Relaxed structures from a DFT study of these cases, among others:
- the reaction Sc(acac)2* + F* + Hacac(g) → Sc(acac)3* + HF(g) at a top Sc atom (originally bonded to 5 F) on ScF3(100) at its fivefold site
- the reaction Sc(acac)3* → Sc vacancy + Sc(acac)3(g) at a top Sc atom (originally bonded to 5 F) on ScF3(100) at its fivefold site
- the reaction Sc* + 3 F* → Sc vacancy + ScF3(g) at a top Sc atom (originally bonded to 5 F) on ScF3(100) at its fivefold site
- the reaction Sc* + 3 F* + 3 Hacac(g) → Sc vacancy + Sc(acac)3(g) + 3 HF(g) at a top Sc atom (originally bonded to 5 F) on ScF3(100) at its fivefold site
- the etch reaction ScF3(s) + 3 Hacac(g) → Sc(acac)3(g) + 3 HF(g) of bulk ScF3 (Pm-3m)
- the reaction Sc(acac)2* + F* + Sn(acac)2(g) → Sc(acac)3* + SnF(acac)(g) at a top Sc atom (originally bonded to 5 F) on ScF3(100) at its fivefold site
- the reaction Sc* + 3 F* + 3 Sn(acac)2(g) → Sc vacancy + Sc(acac)3(g) + 3 SnF(acac)(g) at a top Sc atom (originally bonded to 5 F) on ScF3(100) at its fivefold site
- a top Sc atom (originally bonded to 5 F) carrying 2 acac (the surface has 2 F fewer) on ScF3(100) at its fivefold site

They can include metastable forms and reference structures, such as a clean host or a free molecule. Learned potentials proposed many of the starting structures, and made any amorphous part.

A slab (C15F87H21O6Sc30), relaxed in r2SCAN+rVV10 with the first 35 atoms held:
159
Lattice="12.7155 0 0 0 12.7155 0 0 0 32.5" pbc="T T F"
F 8.837 1.39 6.002
F 1.21 3.934 6.002
F 6.298 6.477 6
F 11.379 9.02 6.001
F 3.749 11.561 6.002
Sc 8.912 1.263 7.825
Sc 1.282 3.806 7.824
Sc 6.368 6.349 7.822
Sc 11.455 8.892 7.823
Sc 3.825 11.435 7.824
F 10.866 0.598 7.906
F 0.639 1.844 7.917
F 3.237 3.141 7.907
F 5.725 4.387 7.915
F 8.323 5.684 7.906
F 10.812 6.931 7.918
F 0.694 8.227 7.903
F 3.183 9.474 7.919
F 5.78 10.771 7.904
F 8.268 12.017 7.918
F 4.487 0.663 8.087
F 6.963 1.904 8.101
F 9.573 3.205 8.089
F 12.049 4.447 8.099
F 1.943 5.748 8.091
F 4.419 6.989 8.096
F 7.029 8.292 8.088
F 9.506 9.533 8.1
F 12.117 10.835 8.087
F 1.877 12.076 8.102
Sc 0.005 0.001 8.293
Sc 5.091 2.544 8.293
Sc 10.177 5.087 8.293
Sc 2.548 7.63 8.292
Sc 7.634 10.173 8.293
F 11.417 8.86 9.944
F 1.241 3.734 9.96
F 6.366 6.379 9.961
F 3.85 11.406 9.994
F 12.647 0.095 10.213
F 8.936 1.293 10.221
F 5.108 2.406 10.193
F 10.118 5.05 10.206
F 2.649 7.741 10.199
F 7.675 10.252 10.219
F 5.722 4.428 11.758
F 3.171 3.201 11.936
Sc 1.257 3.827 11.946
Sc 6.348 6.34 11.93
F 0.681 8.348 11.891
Sc 11.466 8.896 11.89
Sc 3.84 11.466 11.949
F 1.868 5.774 11.999
F 8.282 5.798 11.978
F 10.877 6.986 11.998
F 12.016 10.831 11.997
F 12.025 4.423 12.089
F 6.937 8.295 12.072
F 5.756 10.851 12.071
F 1.907 12.05 12.139
F 4.42 0.666 12.192
Sc 8.891 1.279 12.221
F 0.659 1.878 12.165
Sc 5.066 2.596 12.23
Sc 10.15 5.115 12.241
F 4.446 6.989 12.231
Sc 2.541 7.653 12.246
F 9.543 9.476 12.239
F 3.237 9.561 12.174
F 8.328 12.065 12.175
Sc 12.706 0.002 12.253
F 10.827 0.696 12.319
F 6.974 1.905 12.339
Sc 7.644 10.176 12.267
F 9.489 3.217 12.412
F 1.307 3.862 13.918
F 6.362 5.765 13.899
F 11.79 8.759 13.945
F 4.874 2.953 14.136
F 3.992 11.442 14.058
F 9.995 5.558 14.168
F 2.311 7.79 14.19
F 7.554 10.484 14.247
F 12.673 12.41 14.22
F 8.919 1.074 14.429
F 7.261 7.934 14.737
F 6.527 1.609 15.412
F 9.583 9.239 15.544
F 11.968 4.431 15.586
F 9.01 3.456 15.694
F 4.524 7.154 15.728
F 2.95 2.792 15.775
Sc 6.375 6.388 15.77
Sc 11.509 8.813 15.831
F 0.354 1.789 15.895
Sc 1.169 3.74 15.957
F 1.96 5.65 15.975
Sc 7.588 9.456 15.997
Sc 4.053 11.358 15.963
Sc 10.151 5.07 16.125
Sc 4.935 2.635 16.188
F 5.43 4.644 16.171
F 11.951 10.725 16.248
F 2.128 11.969 16.19
Sc 0.262 12.566 16.241
Sc 8.302 1.661 16.287
Sc 2.593 7.547 16.264
F 3.263 9.569 16.304
F 5.857 10.562 16.301
F 8.227 5.827 16.435
F 10.857 7.022 16.435
F 0.634 8.285 16.372
F 4.494 0.494 16.517
F 6.717 7.962 17.098
O 9.941 1.679 17.518
O 6.788 2.919 17.534
O 7.596 0.106 17.591
O 8.48 10.082 17.7
F 0.983 3.783 17.82
O 10.687 4.416 17.928
O 4.056 2.941 18.038
F 2.821 7.327 18.099
F 0.02 12.664 18.071
C 6.784 3.687 18.576
C 10.506 1.546 18.659
H 8.485 4.935 18.738
H 10.169 12.149 18.674
C 7.082 12.481 18.699
H 5.519 1.231 18.837
C 4.335 3.784 18.941
C 11.289 3.917 18.933
C 7.973 10.141 18.876
H 8.813 3.241 19.049
C 8.089 4.032 19.204
C 5.65 4.202 19.191
H 12.603 5.558 19.207
C 11.212 2.569 19.301
H 2.841 5.22 19.272
H 7.762 8.072 19.263
C 7.259 11.233 19.337
C 10.32 0.246 19.381
C 6.256 0.753 19.476
H 2.397 3.602 19.794
C 3.215 4.317 19.77
C 12 4.889 19.821
H 9.268 8.772 19.844
C 8.193 8.948 19.753
H 6.903 1.539 19.872
H 11.165 0.028 20.029
H 9.419 0.325 19.999
H 5.812 4.868 20.028
H 11.727 2.292 20.21
H 5.754 0.273 20.313
H 7.974 4.224 20.27
H 11.251 5.489 20.348
H 6.822 11.141 20.322
H 12.636 4.392 20.549
H 7.76 9.069 20.743
H 3.547 4.595 20.769

A slab (C15F87H21O6Sc30), relaxed in r2SCAN+rVV10 with the first 35 atoms held:
159
Lattice="12.7155 0 0 0 12.7155 0 0 0 32.5" pbc="T T F"
F 8.837 1.39 6.002
F 1.21 3.934 6.002
F 6.298 6.477 6
F 11.379 9.02 6.001
F 3.749 11.561 6.002
Sc 8.912 1.263 7.825
Sc 1.282 3.806 7.824
Sc 6.368 6.349 7.822
Sc 11.455 8.892 7.823
Sc 3.825 11.435 7.824
F 10.866 0.598 7.906
F 0.639 1.844 7.917
F 3.237 3.141 7.907
F 5.725 4.387 7.915
F 8.323 5.684 7.906
F 10.812 6.931 7.918
F 0.694 8.227 7.903
F 3.183 9.474 7.919
F 5.78 10.771 7.904
F 8.268 12.017 7.918
F 4.487 0.663 8.087
F 6.963 1.904 8.101
F 9.573 3.205 8.089
F 12.049 4.447 8.099
F 1.943 5.748 8.091
F 4.419 6.989 8.096
F 7.029 8.292 8.088
F 9.506 9.533 8.1
F 12.117 10.835 8.087
F 1.877 12.076 8.102
Sc 0.005 0.001 8.293
Sc 5.091 2.544 8.293
Sc 10.177 5.087 8.293
Sc 2.548 7.63 8.292
Sc 7.634 10.173 8.293
F 8.954 1.22 9.983
F 1.29 3.72 10.014
F 6.372 6.297 9.984
F 11.502 8.789 9.956
F 3.86 11.346 9.976
F 0.039 0.127 10.211
F 5.019 2.662 10.21
F 10.178 5.21 10.207
F 2.507 7.746 10.216
F 7.516 10.142 10.202
Sc 6.363 6.349 11.932
Sc 11.459 8.913 11.896
F 12.176 10.781 11.927
Sc 3.803 11.439 11.922
F 6.994 2.027 11.973
Sc 1.293 3.799 11.998
F 1.995 5.715 12.018
F 8.16 12.068 11.997
F 4.532 0.596 12.07
F 10.808 0.552 12.07
Sc 8.9 1.28 12.059
F 3.177 3.077 12.122
F 9.634 3.206 12.114
F 8.237 5.664 12.053
F 10.763 7.049 12.124
F 4.486 7.08 12.113
F 9.551 9.595 12.071
F 1.93 12.146 12.126
F 5.632 4.494 12.228
F 12.113 4.538 12.176
Sc 10.181 5.104 12.237
F 0.612 8.197 12.201
F 7.063 8.239 12.169
F 3.098 9.561 12.166
Sc 7.624 10.194 12.209
F 5.676 10.704 12.171
Sc 12.691 0 12.273
F 0.575 1.921 12.276
Sc 5.106 2.532 12.272
Sc 2.545 7.623 12.276
F 8.812 1.177 13.939
F 1.476 3.916 14.008
F 6.429 6.362 14.047
F 11.452 9.066 13.981
F 3.806 11.445 14.008
F 9.984 5.422 14.186
F 7.626 10.267 14.232
F 12.513 12.412 14.227
F 5.177 2.417 14.265
F 2.618 7.616 14.263
F 0.504 1.879 15.695
F 12.179 4.676 15.683
Sc 6.393 6.208 15.939
Sc 11.478 9.002 15.88
Sc 3.685 11.409 15.903
F 9.677 3.322 15.978
Sc 1.285 3.732 15.994
F 9.524 9.606 16.123
F 1.846 12.043 16.117
F 3.198 3.036 16.178
Sc 10.328 5.186 16.17
F 2.009 5.63 16.228
F 0.599 8.29 16.183
Sc 7.54 9.994 16.2
F 5.645 10.706 16.188
Sc 12.497 0.104 16.302
F 4.497 0.447 16.317
F 5.789 4.384 16.284
F 4.573 6.933 16.311
F 10.76 7.214 16.295
F 3.196 9.534 16.307
Sc 5.183 2.388 16.362
F 8.283 5.79 16.379
Sc 2.557 7.547 16.376
F 6.98 8.129 16.383
F 10.502 0.631 16.465
F 7.162 1.841 16.45
F 11.979 10.796 16.464
Sc 9.1 1.93 17.302
O 0.639 3.522 17.886
F 0.137 0.198 18.118
O 10.666 5.129 18.132
O 7.713 10.552 18.072
F 4.983 2.414 18.235
F 2.54 7.572 18.235
O 8.236 3.59 18.312
O 10.732 2.264 18.538
O 8.233 0.553 18.619
H 5.589 9.091 18.82
C 0.782 3.382 19.14
H 5.918 4.04 19.138
C 8.029 4.477 19.182
C 7.019 10.635 19.155
H 2.903 3.373 19.275
C 10.296 5.512 19.289
H 6.329 5.767 19.325
H 2.172 4.965 19.42
H 11.713 7.1 19.454
C 7.457 0.343 19.588
C 11.366 2.105 19.622
C 6.604 4.742 19.602
H 7.053 8.567 19.642
C 6.323 9.378 19.581
C 2.061 3.918 19.716
C 9.028 5.262 19.801
C 6.897 11.792 19.895
H 6.175 1.946 19.994
C 12.578 2.735 19.967
H 10.597 0.204 20.137
C 11.3 6.301 20.072
H 12.131 5.634 20.318
C 7.05 1.485 20.465
H 7.835 2.235 20.516
H 5.813 9.484 20.535
C 10.77 1.162 20.631
H 6.51 4.696 20.69
H 8.74 5.799 20.696
H 2.105 3.833 20.801
H 6.277 11.743 20.779
H 9.803 1.539 20.968
H 0.188 2.58 20.986
H 10.888 6.71 20.992
H 11.417 1.014 21.492
H 6.774 1.151 21.464

A slab (C15F87H21O6Sc30), relaxed in r2SCAN+rVV10 with the first 35 atoms held:
159
Lattice="12.7155 0 0 0 12.7155 0 0 0 32.5" pbc="T T F"
F 8.837 1.39 6.002
F 1.21 3.934 6.002
F 6.298 6.477 6
F 11.379 9.02 6.001
F 3.749 11.561 6.002
Sc 8.912 1.263 7.825
Sc 1.282 3.806 7.824
Sc 6.368 6.349 7.822
Sc 11.455 8.892 7.823
Sc 3.825 11.435 7.824
F 10.866 0.598 7.906
F 0.639 1.844 7.917
F 3.237 3.141 7.907
F 5.725 4.387 7.915
F 8.323 5.684 7.906
F 10.812 6.931 7.918
F 0.694 8.227 7.903
F 3.183 9.474 7.919
F 5.78 10.771 7.904
F 8.268 12.017 7.918
F 4.487 0.663 8.087
F 6.963 1.904 8.101
F 9.573 3.205 8.089
F 12.049 4.447 8.099
F 1.943 5.748 8.091
F 4.419 6.989 8.096
F 7.029 8.292 8.088
F 9.506 9.533 8.1
F 12.117 10.835 8.087
F 1.877 12.076 8.102
Sc 0.005 0.001 8.293
Sc 5.091 2.544 8.293
Sc 10.177 5.087 8.293
Sc 2.548 7.63 8.292
Sc 7.634 10.173 8.293
F 8.957 1.203 9.982
F 1.289 3.75 10.047
F 6.369 6.309 10.01
F 11.566 8.752 9.958
F 3.888 11.293 9.976
F 0.08 0.136 10.207
F 4.92 2.64 10.182
F 10.169 5.286 10.209
F 2.474 7.75 10.225
F 7.448 10.203 10.193
F 9.578 9.619 11.835
F 4.565 0.581 11.914
Sc 11.465 8.917 11.891
F 12.243 10.78 11.936
Sc 3.858 11.426 11.916
F 6.984 2.013 12.036
F 9.65 3.213 12.017
Sc 1.252 3.834 12.041
F 5.58 4.451 12.04
Sc 6.345 6.333 11.992
F 10.841 0.502 12.082
Sc 8.921 1.281 12.06
F 12.084 4.588 12.1
F 2.001 5.726 12.115
F 8.234 5.657 12.072
F 4.476 7.109 12.126
F 8.161 12.075 12.063
F 1.996 12.166 12.125
Sc 0.028 0.004 12.24
Sc 5.072 2.527 12.176
F 3.124 3.098 12.195
F 7.111 8.213 12.161
F 3.092 9.591 12.197
Sc 7.667 10.166 12.193
F 5.716 10.675 12.242
F 0.563 1.935 12.26
Sc 10.152 5.117 12.251
F 10.737 7.079 12.259
Sc 2.547 7.646 12.29
F 0.596 8.199 12.27
F 8.971 1.286 13.931
F 6.317 5.965 14.014
F 11.283 9.31 13.961
F 3.998 11.564 14.033
F 4.82 2.227 14.135
F 1.127 3.955 14.086
F 8.027 10.12 14.171
F 0.121 12.514 14.242
F 9.996 5.237 14.253
F 2.577 7.743 14.268
F 6.099 8.29 14.896
F 8.31 7.253 15.571
Sc 11.439 9.199 15.849
F 0.268 1.979 15.949
Sc 6.273 6.399 15.948
Sc 7.522 9.204 15.872
Sc 4.202 11.374 15.905
F 6.758 2.434 16.023
F 5.266 4.539 15.984
F 7.946 4.811 15.961
F 11.026 7.282 15.97
Sc 4.767 2.609 16.066
F 2.837 3.043 16.112
Sc 0.919 3.971 16.125
F 1.647 5.876 16.141
F 0.62 8.709 16.147
F 11.698 4.702 16.223
Sc 9.842 5.631 16.227
F 6.092 10.722 16.216
F 2.285 12.075 16.243
Sc 0.415 0.038 16.267
F 3.43 9.62 16.288
F 11.918 11.088 16.325
F 4.621 0.546 16.443
F 4.369 6.926 16.381
Sc 2.495 7.702 16.358
F 9.511 9.561 16.465
F 6.689 8.139 17.294
H 9.604 12.031 17.493
Sc 7.489 3.481 17.575
O 9.547 3.991 17.693
O 8.326 1.587 17.9
F 1.067 3.787 17.991
O 6.749 5.564 17.968
O 9.363 6.627 17.989
F 0.22 0.169 18.113
O 5.404 2.818 18.129
F 2.366 7.793 18.213
C 9.434 1.221 18.38
H 3.371 1.163 18.512
C 10.396 3.476 18.548
C 9.661 12.461 18.497
H 11.706 5.182 18.616
C 10.425 2.126 18.822
H 2.79 2.788 18.819
H 10.63 12.224 18.931
H 4.666 6.909 19.048
C 6.656 6.203 19.093
C 8.999 7.052 19.117
H 8.852 12.015 19.08
C 3.452 2.003 19.207
C 4.859 2.488 19.257
C 11.289 4.421 19.273
H 10.001 8.902 19.342
H 11.269 1.738 19.374
O 7.558 3.514 19.675
H 4.832 5.295 19.702
C 5.294 6.284 19.692
C 7.736 6.828 19.701
H 12.105 3.903 19.767
H 10.987 7.507 19.762
C 9.984 7.928 19.842
H 10.664 4.922 20.022
H 3.091 1.689 20.183
C 5.528 2.598 20.469
C 6.828 3.114 20.624
H 5.3 6.707 20.695
H 7.551 7.309 20.652
H 9.725 8.083 20.888
H 4.995 2.297 21.359
H 8.361 2.681 22.026
C 7.42 3.235 21.997
H 7.665 4.284 22.178
H 6.755 2.874 22.779

A slab (C15F87H21O6Sc30), relaxed in r2SCAN+rVV10 with the first 35 atoms held:
159
Lattice="12.7155 0 0 0 12.7155 0 0 0 32.5" pbc="T T F"
F 8.837 1.39 6.002
F 1.21 3.934 6.002
F 6.298 6.477 6
F 11.379 9.02 6.001
F 3.749 11.561 6.002
Sc 8.912 1.263 7.825
Sc 1.282 3.806 7.824
Sc 6.368 6.349 7.822
Sc 11.455 8.892 7.823
Sc 3.825 11.435 7.824
F 10.866 0.598 7.906
F 0.639 1.844 7.917
F 3.237 3.141 7.907
F 5.725 4.387 7.915
F 8.323 5.684 7.906
F 10.812 6.931 7.918
F 0.694 8.227 7.903
F 3.183 9.474 7.919
F 5.78 10.771 7.904
F 8.268 12.017 7.918
F 4.487 0.663 8.087
F 6.963 1.904 8.101
F 9.573 3.205 8.089
F 12.049 4.447 8.099
F 1.943 5.748 8.091
F 4.419 6.989 8.096
F 7.029 8.292 8.088
F 9.506 9.533 8.1
F 12.117 10.835 8.087
F 1.877 12.076 8.102
Sc 0.005 0.001 8.293
Sc 5.091 2.544 8.293
Sc 10.177 5.087 8.293
Sc 2.548 7.63 8.292
Sc 7.634 10.173 8.293
F 11.502 8.857 9.94
F 1.289 3.725 10.008
F 6.429 6.354 9.964
F 3.894 11.37 9.97
F 8.965 1.27 10.086
F 12.678 0.125 10.206
F 5.016 2.468 10.195
F 10.09 5.092 10.211
F 2.485 7.733 10.204
F 7.585 10.238 10.224
F 5.795 4.396 11.826
Sc 6.356 6.342 11.923
F 10.912 6.989 11.908
Sc 11.454 8.911 11.884
F 11.997 10.838 11.948
Sc 3.826 11.444 11.919
Sc 1.279 3.807 11.996
F 1.895 12.01 12.042
F 4.401 0.647 12.134
Sc 8.926 1.3 12.096
F 3.217 3.25 12.104
F 12.046 4.393 12.123
F 1.843 5.762 12.053
F 8.292 5.833 12.142
F 4.434 6.96 12.061
F 0.66 8.366 12.149
F 3.254 9.521 12.111
F 9.511 9.466 12.115
F 8.356 12.066 12.124
F 10.865 0.738 12.194
F 0.722 1.863 12.224
F 6.985 1.853 12.155
Sc 5.099 2.556 12.236
F 6.939 8.295 12.151
F 5.75 10.865 12.173
F 9.481 3.26 12.271
Sc 10.184 5.141 12.252
Sc 2.541 7.635 12.255
Sc 7.64 10.2 12.276
Sc 0.003 12.707 12.253
F 6.168 5.846 13.908
F 1.329 3.85 14.012
F 11.417 8.847 13.967
F 3.781 11.396 13.998
F 8.978 1.255 14.165
F 5.1 2.609 14.199
F 10.252 5.685 14.167
F 2.548 7.675 14.221
F 12.63 12.338 14.186
F 7.687 10.475 14.287
F 6.848 8.087 14.912
F 9.461 3.477 15.469
F 0.496 1.79 15.746
Sc 6.33 6.296 15.794
F 12.071 4.562 15.865
Sc 11.408 8.86 15.876
Sc 3.719 11.369 15.9
F 7.05 1.638 15.957
Sc 1.236 3.691 16.019
F 9.416 9.271 16.045
F 10.463 0.167 16.066
F 3.171 3.03 16.126
F 1.906 5.62 16.109
F 8.276 5.937 16.081
F 4.452 6.897 16.089
Sc 7.387 9.584 16.086
F 1.857 11.98 16.107
Sc 9.112 1.696 16.18
Sc 10.222 5.21 16.155
F 0.56 8.228 16.162
F 5.615 10.582 16.192
Sc 12.552 12.672 16.244
F 4.466 0.452 16.267
Sc 5.147 2.445 16.277
F 5.876 4.408 16.285
Sc 2.503 7.519 16.318
F 3.137 9.516 16.301
F 11.95 10.65 16.392
F 10.864 7.104 16.61
O 6.731 7.898 17.339
O 10.908 2.197 17.519
O 0.827 3.578 17.945
O 8.322 2.383 17.989
O 7.794 10.345 17.962
F 5.144 2.507 18.14
O 9.838 4.82 18.062
F 0.104 12.673 18.084
F 2.639 7.464 18.185
H 6.135 5.701 18.616
C 6.5 7.817 18.61
C 11.135 1.976 18.739
H 9.62 0.426 18.843
H 4.698 6.73 18.761
C 7.986 2.772 19.135
C 5.746 6.618 19.071
C 0.455 3.414 19.154
C 9.29 4.916 19.208
C 7.602 9.963 19.159
H 6.813 1.007 19.392
C 10.411 0.857 19.452
C 12.067 2.676 19.548
H 9.512 7.015 19.465
C 6.92 8.787 19.51
H 11.152 0.085 19.662
C 8.384 3.996 19.721
H 1.488 5.092 19.944
C 7.146 1.857 19.982
C 9.709 6.1 20.029
H 2.348 3.573 20.097
H 9.243 10.926 20.086
H 7.751 11.839 20.145
C 1.36 4.033 20.18
H 10.79 6.046 20.187
H 5.776 6.508 20.152
C 8.165 10.835 20.236
H 6.266 2.389 20.341
H 9.997 1.197 20.402
H 11.987 2.486 20.611
H 6.744 8.601 20.56
H 7.998 4.194 20.713
H 7.718 1.522 20.851
H 9.204 6.149 20.992
H 0.986 3.918 21.195
H 7.966 10.445 21.232
